Relaxed structures: Pnnm Bi2O2S(021) on Pnma GeSe(100)

1 cell of Bi2O2S(021) on 3 of GeSe(100), with [100] along [010]; the film is strained by −2.2% and −3.3% in the plane and +3.5% along its normal. The learned potential PET-MAD placed the film on the substrate, for up to three pairs of terminations. DFT then relaxed up to 6 Å on each side of the interface, with the rest of the substrate held and the rest of the film rigid, and the same atoms of each slab alone.

The interface (28 Bi, 30 Ge, 28 O, 14 S and 30 Se atoms), relaxed in r2SCAN+rVV10:
130
Lattice="3.7854 0 0 0 13.7133 0 0 0 64" pbc="T T F"
Ge 2.833 2.819 7.066
Ge 2.833 7.39 7.066
Ge 2.833 11.962 7.066
Se 0.943 4.536 7.278
Se 0.943 9.107 7.278
Se 0.943 13.678 7.278
Se 2.837 2.262 9.539
Se 2.837 6.833 9.539
Se 2.837 11.404 9.539
Ge 0.944 0.552 9.755
Ge 0.944 5.123 9.755
Ge 0.944 9.694 9.755
Ge 2.839 4.04 12.582
Ge 2.839 8.611 12.582
Ge 2.839 13.182 12.582
Se 0.946 2.337 12.85
Se 0.946 6.908 12.85
Se 0.946 11.479 12.85
Se 2.839 0.052 15.079
Se 2.839 4.623 15.079
Se 2.839 9.194 15.079
Ge 0.946 1.754 15.346
Ge 0.946 6.325 15.346
Ge 0.946 10.896 15.346
Ge 2.839 2.817 18.034
Ge 2.839 7.388 18.034
Ge 2.839 11.959 18.034
Se 0.946 4.519 18.302
Se 0.946 9.091 18.302
Se 0.946 13.662 18.302
Se 2.839 2.234 20.531
Se 2.839 6.805 20.531
Se 2.839 11.376 20.531
Ge 0.946 0.531 20.799
Ge 0.946 5.103 20.799
Ge 0.946 9.674 20.799
Ge 2.839 4.04 23.486
Ge 2.839 8.611 23.486
Ge 2.839 13.182 23.486
Se 0.946 2.337 23.754
Se 0.946 6.908 23.754
Se 0.946 11.479 23.754
Se 2.839 0.052 25.983
Se 2.839 4.623 25.983
Se 2.839 9.194 25.983
Ge 0.946 1.754 26.251
Ge 0.946 6.325 26.251
Ge 0.946 10.896 26.251
Ge 2.838 12.343 28.771
Ge 2.836 7.382 29.02
Se 0.945 0.237 29.177
Se 0.944 9.111 29.153
Ge 2.821 2.671 29.701
Se 0.934 4.438 29.66
Se 2.843 11.577 31.358
Ge 0.953 9.934 31.507
Se 2.834 6.877 31.569
Ge 0.94 5.216 32.042
Se 2.801 2.36 32.283
Ge 0.882 0.577 32.43
Bi 2.803 8.848 33.944
O 0.828 0.634 34.368
O 0.98 7.604 34.454
S 0.992 10.851 34.88
Bi 2.46 13.336 35.394
Bi 0.8 2.995 35.587
O 2.688 1.718 36.192
O 2.879 8.461 36.19
S 2.747 4.963 36.261
Bi 1.001 7.297 36.562
Bi 2.963 10.453 37.267
S 0.961 13.042 37.694
O 0.798 2.73 37.79
O 1.031 9.371 37.958
Bi 2.658 1.661 38.461
Bi 0.73 4.855 39.009
O 2.651 3.642 39.607
O 2.95 10.478 39.594
S 2.743 6.977 39.697
Bi 1.135 9.367 40.209
Bi 3.03 12.566 40.619
S 0.9 1.163 41.24
O 0.716 4.611 41.224
O 1.074 11.449 41.268
Bi 2.545 3.515 41.88
Bi 0.652 6.711 42.287
O 2.61 5.597 42.936
S 2.786 9.029 42.916
O 2.967 12.472 42.891
Bi 1.135 11.374 43.548
Bi 3.03 0.86 43.958
S 0.9 3.17 44.579
O 0.716 6.619 44.563
O 1.074 13.457 44.608
Bi 2.545 5.523 45.22
Bi 0.652 8.718 45.627
O 2.967 0.766 46.231
O 2.61 7.604 46.276
S 2.786 11.036 46.255
Bi 1.135 13.382 46.888
Bi 3.03 2.868 47.298
O 1.074 1.751 47.947
S 0.9 5.178 47.919
O 0.716 8.627 47.903
Bi 2.545 7.531 48.559
Bi 0.652 10.726 48.966
O 2.967 2.774 49.57
O 2.61 9.612 49.615
S 2.786 13.044 49.595
Bi 1.135 1.677 50.227
Bi 3.03 4.876 50.637
O 0.716 10.634 51.242
O 1.074 3.759 51.287
S 0.9 7.186 51.258
Bi 2.558 9.41 51.885
Bi 0.715 12.639 52.277
O 2.942 4.8 52.899
O 2.651 11.578 52.988
S 2.88 1.278 53.064
Bi 1.08 3.733 53.559
Bi 2.896 6.992 54.304
S 0.866 9.206 54.448
O 0.753 12.507 54.575
O 0.988 5.725 54.729
Bi 2.637 11.409 55.194
Bi 0.542 0.827 55.512
S 2.885 3.421 56.203
O 2.613 13.495 56.212
O 2.883 6.667 56.417
Bi 0.917 5.369 56.851

The strained slab of Pnnm Bi2O2S(021) alone (28 Bi, 28 O and 14 S atoms), relaxed in r2SCAN+rVV10:
70
Lattice="3.7854 0 0 0 13.7133 0 0 0 36" pbc="T T F"
Bi 2.802 8.873 6.549
O 0.983 7.556 6.971
O 0.737 0.746 7.205
S 0.984 10.791 7.201
Bi 2.421 13.408 7.925
Bi 0.756 2.814 8.244
O 2.868 8.495 8.668
O 2.659 1.722 8.865
S 2.765 5.022 8.942
Bi 0.989 7.215 9.063
Bi 2.953 10.472 9.881
S 1.003 12.943 10.322
O 0.771 2.658 10.441
O 1.036 9.409 10.535
Bi 2.621 1.623 11.161
Bi 0.698 4.853 11.575
O 2.638 3.621 12.195
O 2.944 10.466 12.152
S 2.744 6.973 12.288
Bi 1.126 9.348 12.787
Bi 3.021 12.547 13.198
S 0.891 1.144 13.819
O 0.707 4.592 13.803
O 1.064 11.43 13.847
Bi 2.536 3.496 14.459
Bi 0.642 6.692 14.866
O 2.601 5.578 15.515
S 2.777 9.01 15.495
O 2.957 12.453 15.47
Bi 1.126 11.356 16.127
Bi 3.021 0.842 16.537
O 0.707 6.6 17.142
S 0.891 3.152 17.159
O 1.064 13.438 17.187
Bi 2.536 5.504 17.799
Bi 0.642 8.7 18.206
O 2.957 0.747 18.81
S 2.777 11.018 18.834
O 2.601 7.586 18.855
Bi 1.126 13.364 19.467
Bi 3.021 2.849 19.877
O 1.064 1.733 20.526
S 0.891 5.159 20.498
O 0.707 8.608 20.482
Bi 2.536 7.512 21.139
Bi 0.642 10.707 21.545
O 2.957 2.755 22.149
O 2.601 9.593 22.194
S 2.777 13.026 22.174
Bi 1.126 1.658 22.806
Bi 3.021 4.857 23.216
S 0.891 7.167 23.838
O 0.707 10.616 23.821
O 1.064 3.74 23.866
Bi 2.548 9.391 24.464
Bi 0.706 12.62 24.856
O 2.933 4.781 25.478
S 2.871 1.26 25.643
O 2.642 11.56 25.567
Bi 1.071 3.715 26.138
Bi 2.886 6.973 26.883
S 0.857 9.187 27.027
O 0.743 12.489 27.153
O 0.978 5.706 27.308
Bi 2.628 11.391 27.773
Bi 0.533 0.808 28.091
S 2.876 3.402 28.782
O 2.603 13.477 28.791
O 2.873 6.648 28.997
Bi 0.908 5.35 29.43
